Relaxed structures: Pm-3m FeNi3(100) on Fm-3m CaO(100)

1 cell of FeNi3(100) on 1 of CaO(100), with [001] along [011]; the film is strained by −3.3% and −3.3% in the plane and +3.6% along its normal. The learned potential PET-MAD placed the film on the substrate, for up to three pairs of terminations. DFT then relaxed up to 6 Å on each side of the interface, with the rest of the substrate held and the rest of the film rigid, and the same atoms of each slab alone.

The interface (8 Ca, 4 Fe, 12 Ni and 8 O atoms), relaxed in r2SCAN+rVV10:
32
Lattice="3.3892 0 0 0 3.3892 0 0 0 46.08" pbc="T T F"
Ca 1.695 1.692 7.119
O 3.389 3.386 7.15
O 1.694 1.694 9.495
Ca 0.001 3.388 9.485
O 0 0 11.877
Ca 1.695 1.695 11.877
Ca 0 0 14.273
O 1.695 1.695 14.273
O 0 0 16.67
Ca 1.695 1.695 16.67
Ca 0 0 19.066
O 1.695 1.695 19.066
O 3.388 0.005 21.437
Ca 1.693 1.7 21.447
Ca 3.387 0.011 23.81
O 1.693 1.706 23.826
Fe 1.692 1.712 25.985
Ni 3.386 0.019 26.474
Ni 1.691 0.021 28.111
Ni 3.386 1.715 28.111
Ni 3.386 0.022 29.936
Fe 1.691 1.716 29.885
Ni 1.691 0.022 31.735
Ni 3.386 1.716 31.735
Ni 3.386 0.022 33.55
Fe 1.691 1.716 33.55
Ni 1.691 0.022 35.366
Ni 3.386 1.716 35.366
Ni 3.386 0.022 37.182
Fe 1.691 1.716 37.182
Ni 1.691 0.022 38.998
Ni 3.386 1.716 38.998

The strained slab of Pm-3m FeNi3(100) alone (4 Fe and 12 Ni atoms), relaxed in r2SCAN+rVV10:
16
Lattice="3.3892 0 0 0 3.3892 0 0 0 25.92" pbc="T T F"
Fe 1.693 1.72 6.524
Ni 3.388 0.025 6.705
Ni 1.693 0.026 8.424
Ni 3.388 1.72 8.424
Ni 3.388 0.026 10.245
Fe 1.693 1.72 10.219
Ni 1.693 0.026 12.052
Ni 3.388 1.72 12.052
Ni 3.388 0.026 13.868
Fe 1.693 1.72 13.868
Ni 1.693 0.026 15.684
Ni 3.388 1.72 15.684
Ni 3.388 0.026 17.5
Fe 1.693 1.72 17.5
Ni 1.693 0.026 19.315
Ni 3.388 1.72 19.315

The interface (8 Ca, 4 Fe, 12 Ni and 8 O atoms), relaxed in r2SCAN+rVV10:
32
Lattice="3.3892 0 0 0 3.3892 0 0 0 46.08" pbc="T T F"
Ca 1.695 1.692 6.96
O 3.389 3.386 6.991
O 1.694 1.694 9.336
Ca 0.001 3.388 9.326
O 0 0 11.718
Ca 1.695 1.695 11.718
Ca 0 0 14.114
O 1.695 1.695 14.114
O 0 0 16.511
Ca 1.695 1.695 16.511
Ca 0 0 18.907
O 1.695 1.695 18.907
O 0.002 0 21.291
Ca 1.697 1.695 21.286
O 1.698 1.696 23.616
Ca 0.004 0 23.668
Ni 0.021 1.689 26.466
Ni 1.715 3.384 26.466
Fe 1.716 1.689 28.184
Ni 0.021 3.384 28.241
Ni 0.021 1.689 30.04
Ni 1.715 3.384 30.04
Fe 1.715 1.689 31.856
Ni 0.021 3.384 31.856
Ni 0.021 1.689 33.672
Ni 1.715 3.384 33.672
Fe 1.715 1.689 35.488
Ni 0.021 3.384 35.488
Ni 0.021 1.689 37.304
Ni 1.715 3.384 37.304
Fe 1.715 1.689 39.119
Ni 0.021 3.384 39.119

The strained slab of Pm-3m FeNi3(100) alone (4 Fe and 12 Ni atoms), relaxed in r2SCAN+rVV10:
16
Lattice="3.3892 0 0 0 3.3892 0 0 0 25.92" pbc="T T F"
Ni 0.02 1.689 6.652
Ni 1.715 3.384 6.652
Fe 1.715 1.689 8.38
Ni 0.02 3.384 8.431
Ni 0.02 1.689 10.233
Ni 1.715 3.384 10.233
Fe 1.715 1.689 12.052
Ni 0.021 3.384 12.052
Ni 0.021 1.689 13.868
Ni 1.715 3.384 13.868
Fe 1.715 1.689 15.684
Ni 0.021 3.384 15.684
Ni 0.021 1.689 17.5
Ni 1.715 3.384 17.5
Fe 1.715 1.689 19.315
Ni 0.021 3.384 19.315
